Relaxed surfaces of BHf2Te (P63/mmc)

Miller indices refer to the conventional cell with roughly a = 3.6 Å, c = 13.1 Å. A slab's termination, or an adsorbate's site, needn't be the most stable one. Unless it was free, the lattice is the bulk crystal's, which may come from another functional.

A (0001) slab (4 B, 8 Hf and 4 Te atoms), relaxed in r2SCAN:
16
Lattice="3.6185 0 0 0 6.2675 0 0 0 28.1932" pbc="T T F"
Te 1.809 0.932 7.486
Hf 0 2.001 9.561
Hf 1.809 5.339 9.669
B 1.809 3.15 10.719
B 0 0.015 10.835
Hf 1.809 1.099 12.03
Hf 0 4.162 11.98
Te 0 2.104 14.125
Te 1.809 5.238 14.068
Hf 1.809 1.029 16.213
Hf 0 4.233 16.163
B 1.809 3.149 17.359
B 0 0.016 17.474
Hf 0 2.205 18.524
Hf 1.809 5.134 18.632
Te 0 4.066 20.708

A (0001) slab (2 B, 4 Hf and 2 Te atoms), relaxed in r2SCAN with the first 3 atoms held:
8
Lattice="3.6185 0 0 -1.8093 3.1337 0 0 0 26.1051" pbc="T T F"
Te 1.809 1.045 12.008
Hf 0 2.089 14.097
B 0 0 15.307
Hf 1.809 1.045 7.612
B 0 0 8.632
Hf 0 2.089 9.89
Hf 1.809 1.045 16.6
Te 0 2.089 18.647
